Relaxed structures from a DFT study of an O vacancy near the interface of orthorhombic Hf0.5Zr0.5O2(100) on amorphous SiO2

They can include metastable forms and reference structures, such as a clean host or a free molecule. Learned potentials proposed many of the starting structures, and made any amorphous part.

A reaction's end (H2Hf25O173Si37Zr25, charge +2), relaxed in r2SCAN:
262
Lattice="11.3069 0 0 0.0483 11.343 0 0 0 25.8547" pbc="T T T"
O 11.174 10.276 0.029
O 6.726 1.06 0.145
O 2.86 6.006 0.126
O 4.938 7.657 0.209
O 9.299 1.865 0.273
O 0.333 6.766 0.293
O 7.258 8.837 0.252
O 4.866 4.099 0.402
O 2.436 10.915 0.366
Zr 2.427 1.835 0.934
Zr 9.11 4.103 0.922
Hf 1.087 4.962 0.91
Hf 3.545 9.282 1.013
Zr 11.286 8.596 1.158
Hf 5.917 2.763 1.342
Zr 4.633 5.84 1.252
Zr 6.826 10.69 1.256
Hf 10.463 0.602 1.425
Hf 8.226 7.387 1.376
O 8.796 10.73 1.74
O 4.253 1.585 1.781
O 10.914 3.684 1.827
O 6.585 6.183 1.843
O 1.854 8.437 1.867
O 7.691 3.312 2.42
O 2.031 3.405 2.442
O 5.317 10.09 2.401
O 0.93 1.088 2.478
O 9.909 7.919 2.539
O 3.217 5.583 2.645
O 8.892 5.599 2.58
O 4.161 7.916 2.639
O 6.494 1.019 2.736
O 11.042 10.224 2.68
O 0.702 6.123 2.935
O 5.293 4.001 3.014
O 7.483 8.658 2.963
O 9.791 1.61 3.118
O 3.004 10.728 3.052
Zr 4.597 0.508 3.603
Zr 0.267 2.849 3.601
Zr 7.052 5.105 3.623
Zr 2.419 7.325 3.586
Zr 9.264 9.692 3.693
Hf 5.641 8.59 3.934
Hf 7.955 1.804 4.002
Hf 3.428 4.074 3.996
Hf 10.302 6.297 3.992
Hf 1.249 10.888 3.977
O 3.483 1.979 4.478
O 10.334 4.232 4.527
O 5.821 6.526 4.467
O 1.243 8.793 4.496
O 8.085 11.091 4.521
O 9.576 8.087 5.044
O 5.061 10.333 5.028
O 0.506 1.29 5.084
O 7.307 3.546 5.061
O 2.754 5.81 5.113
O 1.672 3.56 5.233
O 8.462 5.824 5.221
O 6.173 1.288 5.325
O 3.942 8.081 5.254
O 10.701 10.391 5.271
O 4.691 4.247 5.718
O 0.168 6.51 5.729
O 6.963 8.807 5.669
O 2.449 11.079 5.748
O 9.167 2 5.785
Zr 4.577 6.343 6.25
Zr 0.083 8.633 6.241
Zr 2.312 1.806 6.278
Zr 9.122 4.076 6.275
Zr 6.854 10.878 6.261
Hf 10.387 0.625 6.617
Hf 5.881 2.874 6.625
Hf 1.367 5.136 6.642
Hf 8.117 7.421 6.558
Hf 3.642 9.672 6.593
O 6.429 6.238 7.125
O 1.934 8.508 7.112
O 4.146 1.752 7.196
O 10.945 3.969 7.215
O 8.691 10.838 7.174
O 9.883 7.97 7.634
O 5.393 10.23 7.645
O 0.832 1.142 7.724
O 7.643 3.434 7.729
O 3.157 5.64 7.683
O 11.085 10.219 7.827
O 2 3.384 7.911
O 8.794 5.687 7.857
O 4.276 7.977 7.879
O 6.545 1.145 7.969
O 7.501 8.56 8.33
O 5.293 3.943 8.419
O 0.758 6.279 8.375
O 3.037 10.793 8.39
O 9.767 1.756 8.49
Zr 9.238 9.723 8.832
Zr 4.743 0.603 8.921
Zr 6.955 5.243 8.905
Zr 2.494 7.471 8.856
Zr 0.182 2.866 8.953
Hf 3.48 4.03 9.244
Hf 10.191 6.46 9.166
Hf 1.213 10.894 9.221
Hf 7.89 1.965 9.32
Hf 5.698 8.676 9.287
O 5.664 6.584 9.731
O 1.25 8.836 9.678
O 10.475 4.426 9.936
O 3.522 1.929 9.952
O 8.316 11.303 10.005
O 2.749 5.8 10.197
O 9.567 8.168 10.224
O 5.135 10.434 10.238
O 10.691 10.379 10.318
O 0.522 1.251 10.422
O 7.318 3.727 10.421
O 8.431 5.978 10.425
O 1.676 3.5 10.52
O 6.175 1.458 10.615
O 3.864 8.163 10.626
O 11.317 6.649 11.03
O 6.972 8.931 10.959
O 4.608 4.258 11.06
O 9.148 2.261 11.201
O 2.347 10.917 11.179
Zr 0.092 8.726 11.436
Hf 9.765 0.391 11.524
Zr 2.299 1.625 11.532
Zr 9.068 4.322 11.54
Hf 1.214 5.2 11.48
Zr 4.429 6.351 11.488
Zr 6.653 10.947 11.68
Hf 8.203 7.591 11.863
Hf 5.986 3.05 12.094
O 6.368 6.323 12.185
Hf 3.341 9.489 12.337
O 1.727 8.378 12.37
O 10.994 4.091 12.513
O 8.371 11.013 12.587
O 2.555 5.958 12.801
O 9.823 8.405 12.849
O 10.881 10.631 12.946
O 3.608 1.183 12.975
O 8.839 5.864 13.028
O 5.125 10.427 13.114
O 6.164 1.28 13.154
O 7.564 3.825 13.222
H 0.954 0.598 13.258
O 1.98 3.39 13.312
O 4.557 7.594 13.277
O 7.226 8.264 13.549
H 1.445 1.057 13.598
O 4.704 3.534 13.566
Si 6.09 7.161 13.623
Si 4.856 0.56 13.826
Si 0.458 3.843 13.913
Si 10.234 9.525 13.992
Si 7.89 5.155 14.185
O 2.73 9.884 14.218
Si 3.343 3.579 14.37
Si 2.206 6.078 14.436
O 0.722 5.328 14.51
O 11.102 2.628 14.667
O 6.547 5.975 14.664
O 0.219 8.928 14.74
O 3.22 5.021 15.096
O 9.101 9.725 15.122
O 2.268 7.461 15.194
Si 1.777 9.018 15.183
O 4.789 0.715 15.441
O 2.951 2.454 15.463
O 8.814 4.98 15.492
O 0.313 0.343 15.941
Si 11.064 1.844 16.1
Si 4.141 1.881 16.411
O 9.475 7.419 16.393
O 9.507 1.748 16.48
O 5.116 3.178 16.579
Si 9.136 9.006 16.601
O 1.69 9.607 16.704
Si 9.428 5.841 16.755
O 0.584 2.762 17.142
O 10.844 5.141 17.119
Si 0.457 10.569 17.148
O 7.533 3.12 17.415
O 7.716 9.164 17.401
O 10.365 9.752 17.368
Si 8.772 2.213 17.844
Si 6.063 3.6 17.829
O 3.653 1.446 17.892
Si 11.159 3.868 18.09
O 8.611 5.62 18.104
O 6.085 5.174 18.224
O 0.656 0.11 18.483
O 8.275 0.901 18.616
O 9.838 3.114 18.679
Si 7.046 8.939 18.893
Si 7.341 5.846 19.048
O 5.577 2.717 19.09
O 5.434 9.056 19.175
O 0.794 4.306 19.297
O 7.327 7.419 19.325
Si 4.242 1.852 19.377
O 1.316 6.893 19.655
O 0.641 9.393 19.927
O 7.753 10.002 19.879
Si 8.478 0.066 19.982
Si 0.309 10.956 19.98
O 4.659 0.509 20.14
O 10.067 11.149 20.275
O 3.303 2.679 20.421
Si 1.215 5.433 20.352
O 7.511 5.087 20.458
Si 1.554 8.238 20.533
O 3.096 8.715 20.464
Si 4.701 8.787 20.619
O 2.672 5.131 20.951
O 1.054 0.424 21.111
O 7.943 0.971 21.182
O 5.116 4.37 21.216
O 5.225 7.431 21.341
Si 3.602 3.929 21.448
O 0.194 5.514 21.614
Si 4.697 0.148 21.725
Si 6.614 4.632 21.724
O 5.105 9.928 21.704
O 0.981 7.972 22.035
O 7.243 3.278 22.313
O 3.285 0.384 22.419
Si 7.239 1.678 22.413
O 5.748 1.071 22.535
Si 1.713 0.64 22.554
Si 0.425 6.629 22.776
O 6.518 5.777 22.868
Si 5.481 7.022 22.887
O 3.404 3.687 23.046
O 1.423 2.125 23.14
O 4.095 6.689 23.642
O 10.38 6.742 23.652
O 6.183 8.228 23.738
O 1.209 10.923 23.665
O 8.095 1.367 23.764
O 1.601 6.242 23.806
Si 2.527 2.848 24.119
Si 2.814 6.946 24.625
O 3.324 1.735 24.97
O 2.647 8.473 25.146
Si 10.183 6.429 25.241
Si 5.883 8.681 25.235
Si 1.128 11.102 25.249
Si 7.926 1.886 25.257
O 1.872 3.578 25.475
O 10.681 4.778 25.505
O 7.436 3.39 25.627
O 5.207 10.105 25.625
O 0.591 1.226 25.792
O 8.637 5.885 25.808
O 9.677 7.977 25.835

A reaction's end (H2Hf25O173Si37Zr25, charge +2), relaxed in r2SCAN:
262
Lattice="11.3069 0 0 0.0483 11.343 0 0 0 25.8547" pbc="T T T"
O 11.168 10.288 0.02
O 6.722 1.08 0.14
O 2.855 6.017 0.129
O 4.931 7.673 0.215
O 9.298 1.891 0.287
O 0.329 6.78 0.286
O 7.254 8.852 0.253
O 4.866 4.12 0.387
O 2.429 10.925 0.356
Zr 2.419 1.845 0.932
Zr 9.106 4.122 0.921
Hf 1.083 4.975 0.904
Hf 3.54 9.296 1.009
Zr 11.282 8.61 1.151
Zr 6.821 10.709 1.248
Hf 5.911 2.784 1.332
Zr 4.63 5.851 1.254
Hf 10.462 0.615 1.418
Hf 8.224 7.403 1.372
O 8.79 10.744 1.733
O 4.249 1.606 1.774
O 10.91 3.706 1.822
O 6.581 6.203 1.839
O 1.849 8.457 1.862
O 7.683 3.334 2.414
O 2.026 3.421 2.438
O 5.318 10.106 2.397
O 0.926 1.103 2.458
O 9.904 7.938 2.532
O 3.208 5.601 2.641
O 8.887 5.619 2.578
O 4.153 7.938 2.643
O 6.488 1.038 2.727
O 11.037 10.24 2.674
O 0.696 6.146 2.929
O 5.285 4.03 3
O 7.48 8.67 2.966
O 3.004 10.749 3.035
O 9.785 1.629 3.106
Zr 4.597 0.527 3.594
Zr 0.26 2.868 3.593
Zr 7.046 5.129 3.619
Zr 2.41 7.344 3.583
Zr 9.255 9.712 3.686
Hf 5.638 8.608 3.934
Hf 7.95 1.828 3.991
Hf 3.425 4.095 3.992
Hf 10.298 6.319 3.987
Hf 1.251 10.9 3.963
O 3.49 2.001 4.468
O 10.332 4.258 4.519
O 5.815 6.545 4.464
O 1.244 8.811 4.497
O 8.08 11.116 4.511
O 0.507 1.3 5.042
O 9.569 8.108 5.039
O 5.058 10.354 5.025
O 7.298 3.57 5.052
O 2.749 5.831 5.105
O 1.668 3.579 5.23
O 8.456 5.85 5.221
O 6.162 1.314 5.318
O 3.94 8.101 5.264
O 10.704 10.402 5.26
O 4.684 4.269 5.715
O 0.171 6.541 5.722
O 6.953 8.829 5.674
O 2.463 11.099 5.733
O 9.165 2.033 5.761
Zr 0.067 8.654 6.24
Zr 2.313 1.821 6.261
Zr 9.106 4.104 6.266
Zr 4.575 6.358 6.252
Zr 6.848 10.907 6.261
Hf 10.374 0.645 6.58
Hf 5.878 2.893 6.629
Hf 1.365 5.162 6.63
Hf 8.114 7.451 6.562
Hf 3.654 9.697 6.591
O 6.427 6.259 7.126
O 1.921 8.574 7.128
O 8.681 10.858 7.144
O 4.124 1.799 7.231
O 10.938 4.005 7.198
O 0.824 1.161 7.636
O 9.873 8 7.631
O 7.638 3.456 7.719
O 3.143 5.673 7.67
O 5.395 10.26 7.661
O 11.046 10.251 7.835
O 1.993 3.409 7.918
O 8.793 5.709 7.861
O 4.269 8.009 7.888
O 6.521 1.19 7.953
O 7.493 8.58 8.341
O 9.775 1.769 8.438
O 5.285 3.979 8.422
O 0.75 6.316 8.361
O 3.051 10.838 8.393
Zr 2.479 7.49 8.843
Zr 0.173 2.896 8.905
Zr 6.956 5.259 8.901
Zr 9.192 9.8 8.871
Zr 4.744 0.639 8.95
Hf 1.208 10.882 9.144
Hf 10.181 6.531 9.158
Hf 7.924 1.937 9.311
Hf 3.477 4.011 9.258
Hf 5.698 8.716 9.293
O 5.672 6.623 9.73
O 1.22 8.859 9.679
O 8.165 11.272 9.894
O 10.544 4.49 9.958
O 3.56 1.956 10.064
O 0.625 1.253 10.211
O 2.746 5.797 10.178
O 9.553 8.235 10.232
O 5.127 10.467 10.278
O 7.351 3.731 10.408
O 8.449 5.994 10.417
O 10.676 10.488 10.387
O 1.655 3.492 10.535
O 6.212 1.489 10.613
O 3.849 8.184 10.61
O 11.294 6.719 11.006
O 6.974 8.945 10.991
O 9.257 2.281 11.114
O 4.651 4.303 11.05
O 2.323 10.938 11.214
Hf 1.145 5.229 11.412
Zr 9.089 4.316 11.517
Zr 4.422 6.355 11.459
Zr 0.08 8.787 11.452
Zr 2.137 1.63 11.554
Hf 10.105 0.54 11.734
Zr 6.763 10.969 11.658
Hf 8.197 7.573 11.862
Hf 5.983 3.047 12.033
O 6.363 6.306 12.166
O 1.743 8.377 12.343
Hf 3.357 9.468 12.276
O 8.484 11.237 12.534
H 0.348 1.465 12.556
O 11.002 4.175 12.56
O 2.481 5.901 12.784
O 9.821 8.321 12.867
O 8.806 5.822 13.025
O 10.961 10.469 13.033
O 6.002 1.229 13.077
O 5.151 10.334 13.149
O 7.532 3.773 13.222
O 4.54 7.551 13.257
O 3.294 0.811 13.367
O 1.949 3.259 13.37
O 4.558 3.257 13.438
Si 6.077 7.124 13.61
O 7.219 8.222 13.565
H 2.714 0.167 13.881
Si 4.872 0.422 13.908
Si 0.452 3.799 13.939
Si 10.268 9.378 14.046
Si 7.864 5.109 14.181
O 2.68 9.857 14.223
Si 3.31 3.473 14.379
Si 2.24 6.001 14.434
O 0.791 5.226 14.633
O 6.505 5.917 14.64
O 11.029 2.626 14.706
O 0.224 8.73 14.8
O 3.326 4.957 15.015
O 9.121 9.648 15.142
O 2.355 7.393 15.187
Si 1.786 8.922 15.197
O 4.864 0.66 15.512
O 2.983 2.406 15.547
O 8.775 4.959 15.502
O 0.348 0.301 15.924
Si 11.066 1.794 16.108
O 9.474 7.371 16.442
O 9.521 1.643 16.529
Si 4.197 1.845 16.463
O 5.167 3.143 16.599
Si 9.152 8.961 16.638
O 1.706 9.551 16.703
Si 9.418 5.788 16.774
O 10.827 5.068 17.118
Si 0.484 10.532 17.142
O 0.59 2.704 17.155
O 7.573 3.091 17.429
O 7.738 9.147 17.438
O 10.391 9.72 17.376
O 3.712 1.405 17.939
Si 8.785 2.153 17.875
Si 6.107 3.573 17.853
Si 11.164 3.811 18.1
O 8.631 5.571 18.143
O 6.111 5.147 18.244
O 0.694 0.079 18.47
O 8.237 0.865 18.652
O 9.859 3.045 18.708
Si 7.07 8.913 18.928
O 5.623 2.7 19.12
Si 7.361 5.816 19.08
O 5.459 9.041 19.203
O 0.797 4.278 19.299
O 7.346 7.39 19.345
Si 4.293 1.83 19.419
O 1.309 6.871 19.65
O 0.656 9.379 19.929
O 7.789 9.957 19.927
Si 8.491 0.034 20.012
Si 0.336 10.945 19.972
O 4.72 0.496 20.188
Si 1.213 5.411 20.349
O 10.094 11.153 20.258
O 3.335 2.658 20.441
O 7.528 5.065 20.492
Si 1.561 8.214 20.528
O 3.109 8.675 20.455
Si 4.71 8.758 20.637
O 2.674 5.113 20.941
O 1.084 0.418 21.096
O 7.966 0.932 21.22
O 5.122 4.375 21.221
O 5.242 7.403 21.353
Si 3.611 3.925 21.454
O 0.198 5.496 21.616
Si 6.617 4.611 21.748
O 5.088 9.891 21.738
Si 4.716 0.118 21.769
O 0.989 7.955 22.029
O 7.224 3.244 22.326
O 3.297 0.382 22.435
Si 7.254 1.646 22.442
Si 1.724 0.642 22.549
O 5.778 1.012 22.594
Si 0.426 6.617 22.774
O 6.519 5.751 22.898
Si 5.489 7.003 22.904
O 1.432 2.131 23.125
O 3.411 3.695 23.052
O 4.095 6.687 23.649
O 10.38 6.746 23.644
O 6.193 8.213 23.748
O 1.203 10.93 23.655
O 8.131 1.364 23.783
O 1.602 6.237 23.808
Si 2.526 2.854 24.117
Si 2.811 6.951 24.626
O 3.32 1.742 24.969
O 2.643 8.48 25.139
Si 10.179 6.442 25.235
Si 5.88 8.689 25.236
Si 1.122 11.113 25.239
Si 7.932 1.903 25.265
O 1.867 3.586 25.469
O 10.676 4.792 25.498
O 7.436 3.408 25.619
O 5.204 10.116 25.614
O 0.584 1.239 25.777
O 8.633 5.901 25.804
O 9.674 7.991 25.826

A reaction's end (H2Hf25O173Si37Zr25, charge +2), relaxed in r2SCAN:
262
Lattice="11.3069 0 0 0.0483 11.343 0 0 0 25.8547" pbc="T T T"
O 11.175 10.278 0.029
O 6.727 1.062 0.146
O 2.861 6.008 0.125
O 4.939 7.659 0.21
O 9.299 1.867 0.274
O 0.335 6.768 0.292
O 7.259 8.839 0.253
O 4.867 4.101 0.402
O 2.437 10.917 0.366
Zr 2.427 1.836 0.935
Zr 9.111 4.105 0.922
Hf 1.088 4.964 0.911
Hf 3.546 9.284 1.013
Zr 11.287 8.598 1.159
Hf 5.918 2.765 1.342
Zr 4.634 5.842 1.252
Zr 6.827 10.693 1.257
Hf 10.464 0.604 1.425
Hf 8.227 7.388 1.377
O 8.796 10.732 1.741
O 4.253 1.587 1.782
O 10.915 3.686 1.828
O 6.586 6.185 1.844
O 1.855 8.439 1.867
O 7.692 3.314 2.421
O 2.032 3.407 2.443
O 5.318 10.092 2.402
O 0.931 1.09 2.478
O 9.91 7.921 2.539
O 3.217 5.585 2.645
O 8.893 5.601 2.581
O 4.162 7.918 2.639
O 6.494 1.021 2.737
O 11.043 10.226 2.681
O 0.703 6.126 2.935
O 5.293 4.003 3.015
O 7.484 8.66 2.964
O 9.792 1.612 3.118
O 3.004 10.73 3.053
Zr 4.598 0.51 3.603
Zr 0.268 2.851 3.601
Zr 7.053 5.107 3.624
Zr 2.42 7.327 3.586
Zr 9.265 9.694 3.693
Hf 5.642 8.592 3.934
Hf 7.956 1.806 4.003
Hf 3.429 4.076 3.997
Hf 10.303 6.299 3.993
Hf 1.25 10.89 3.977
O 3.485 1.981 4.478
O 10.335 4.234 4.527
O 5.822 6.527 4.467
O 1.244 8.795 4.497
O 8.086 11.093 4.522
O 9.577 8.089 5.044
O 5.062 10.335 5.028
O 0.507 1.292 5.085
O 7.308 3.548 5.061
O 2.755 5.812 5.113
O 1.673 3.562 5.234
O 8.463 5.826 5.222
O 6.174 1.29 5.326
O 3.943 8.083 5.255
O 10.702 10.393 5.271
O 4.692 4.249 5.718
O 0.169 6.512 5.73
O 6.963 8.809 5.67
O 2.45 11.081 5.748
O 9.168 2.002 5.786
Zr 0.084 8.635 6.241
Zr 2.313 1.808 6.279
Zr 9.123 4.078 6.276
Zr 4.578 6.345 6.25
Zr 6.855 10.88 6.262
Hf 10.388 0.627 6.617
Hf 5.882 2.877 6.625
Hf 1.368 5.138 6.643
Hf 8.119 7.423 6.558
Hf 3.643 9.674 6.593
O 6.43 6.24 7.125
O 1.935 8.51 7.113
O 4.146 1.754 7.197
O 10.946 3.971 7.216
O 8.692 10.841 7.175
O 9.885 7.972 7.635
O 5.394 10.232 7.646
O 0.833 1.144 7.725
O 7.644 3.436 7.73
O 3.158 5.643 7.684
O 11.086 10.22 7.828
O 2.001 3.386 7.912
O 8.795 5.689 7.858
O 4.278 7.979 7.88
O 6.546 1.147 7.97
O 7.503 8.562 8.331
O 5.294 3.945 8.42
O 0.759 6.28 8.376
O 3.038 10.795 8.39
O 9.768 1.758 8.492
Zr 9.24 9.725 8.832
Zr 4.744 0.605 8.922
Zr 6.956 5.245 8.906
Zr 2.496 7.473 8.856
Zr 0.183 2.869 8.954
Hf 3.481 4.032 9.245
Hf 10.192 6.462 9.166
Hf 1.214 10.896 9.222
Hf 7.891 1.967 9.321
Hf 5.699 8.679 9.288
O 5.665 6.586 9.732
O 1.252 8.838 9.679
O 10.474 4.428 9.936
O 3.524 1.931 9.953
O 8.317 11.305 10.005
O 2.751 5.802 10.197
O 9.568 8.17 10.225
O 5.136 10.436 10.239
O 10.692 10.381 10.319
O 0.523 1.253 10.423
O 7.319 3.729 10.422
O 8.431 5.981 10.425
O 1.677 3.502 10.521
O 6.176 1.46 10.616
O 3.865 8.165 10.626
O 11.319 6.65 11.031
O 6.974 8.934 10.959
O 4.609 4.26 11.061
O 9.149 2.264 11.202
O 2.348 10.919 11.18
Zr 0.094 8.727 11.437
Hf 9.766 0.393 11.525
Zr 2.3 1.627 11.533
Zr 9.069 4.324 11.541
Hf 1.217 5.202 11.483
Zr 4.431 6.354 11.488
Zr 6.654 10.95 11.681
Hf 8.204 7.594 11.863
Hf 5.987 3.052 12.095
O 6.37 6.326 12.186
Hf 3.343 9.491 12.338
O 1.728 8.38 12.371
O 10.995 4.094 12.513
O 8.372 11.015 12.588
O 2.558 5.96 12.802
O 9.823 8.409 12.849
O 10.882 10.636 12.948
O 3.609 1.185 12.976
O 8.841 5.867 13.028
O 5.126 10.43 13.115
O 6.164 1.283 13.155
O 7.564 3.828 13.222
H 0.954 0.605 13.259
O 1.981 3.393 13.313
O 4.558 7.598 13.277
O 7.227 8.267 13.549
H 1.45 1.057 13.599
O 4.705 3.537 13.567
Si 6.091 7.165 13.623
Si 4.856 0.562 13.827
Si 0.458 3.845 13.913
Si 10.235 9.529 13.993
Si 7.891 5.158 14.185
O 2.731 9.886 14.219
Si 3.344 3.581 14.371
Si 2.207 6.081 14.438
O 0.722 5.331 14.509
O 11.103 2.63 14.667
O 6.549 5.979 14.665
O 0.22 8.93 14.74
O 3.22 5.022 15.099
O 9.102 9.728 15.123
O 2.269 7.463 15.196
Si 1.777 9.021 15.184
O 4.79 0.717 15.442
O 2.952 2.455 15.464
O 8.815 4.982 15.492
O 0.314 0.345 15.94
Si 11.065 1.846 16.1
Si 4.141 1.883 16.412
O 9.475 7.421 16.394
O 9.508 1.751 16.48
O 5.117 3.178 16.581
Si 9.136 9.008 16.601
O 1.689 9.61 16.705
Si 9.429 5.843 16.755
O 0.585 2.765 17.141
O 10.845 5.144 17.119
Si 0.457 10.571 17.149
O 7.534 3.119 17.418
O 7.716 9.167 17.401
O 10.366 9.754 17.369
Si 8.775 2.214 17.846
Si 6.064 3.599 17.832
O 3.651 1.448 17.892
Si 11.161 3.87 18.09
O 8.612 5.619 18.104
O 6.086 5.173 18.226
O 0.654 0.115 18.483
O 8.282 0.9 18.619
O 9.841 3.116 18.679
Si 7.048 8.94 18.893
Si 7.342 5.847 19.049
O 5.578 2.716 19.091
O 5.436 9.058 19.176
O 0.798 4.308 19.296
O 7.328 7.42 19.323
Si 4.241 1.852 19.378
O 1.32 6.896 19.655
O 0.648 9.396 19.923
O 7.756 10.002 19.879
Si 8.482 0.065 19.985
Si 0.312 10.959 19.981
O 4.655 0.508 20.14
O 10.07 11.146 20.28
O 3.304 2.68 20.423
Si 1.218 5.436 20.351
O 7.513 5.09 20.459
Si 1.557 8.24 20.533
O 3.1 8.716 20.469
Si 4.705 8.789 20.621
O 2.675 5.133 20.951
O 1.058 0.426 21.11
O 7.945 0.97 21.183
O 5.119 4.37 21.218
O 5.231 7.433 21.342
Si 3.604 3.931 21.449
O 0.196 5.516 21.613
Si 4.698 0.149 21.726
Si 6.617 4.633 21.725
O 5.109 9.93 21.706
O 0.979 7.976 22.034
O 7.247 3.28 22.312
O 3.286 0.383 22.422
Si 7.24 1.679 22.413
O 5.748 1.076 22.532
Si 1.715 0.642 22.555
Si 0.425 6.632 22.775
O 6.519 5.777 22.87
Si 5.484 7.024 22.889
O 3.405 3.69 23.047
O 1.425 2.127 23.14
O 4.097 6.693 23.642
O 10.381 6.743 23.652
O 6.186 8.229 23.739
O 1.209 10.925 23.665
O 8.094 1.367 23.765
O 1.603 6.246 23.804
Si 2.529 2.85 24.119
Si 2.816 6.949 24.625
O 3.326 1.737 24.971
O 2.648 8.476 25.145
Si 10.184 6.431 25.241
Si 5.885 8.683 25.236
Si 1.129 11.104 25.249
Si 7.927 1.888 25.258
O 1.873 3.579 25.475
O 10.682 4.78 25.505
O 7.437 3.392 25.627
O 5.208 10.107 25.625
O 0.592 1.228 25.792
O 8.639 5.887 25.808
O 9.678 7.978 25.836
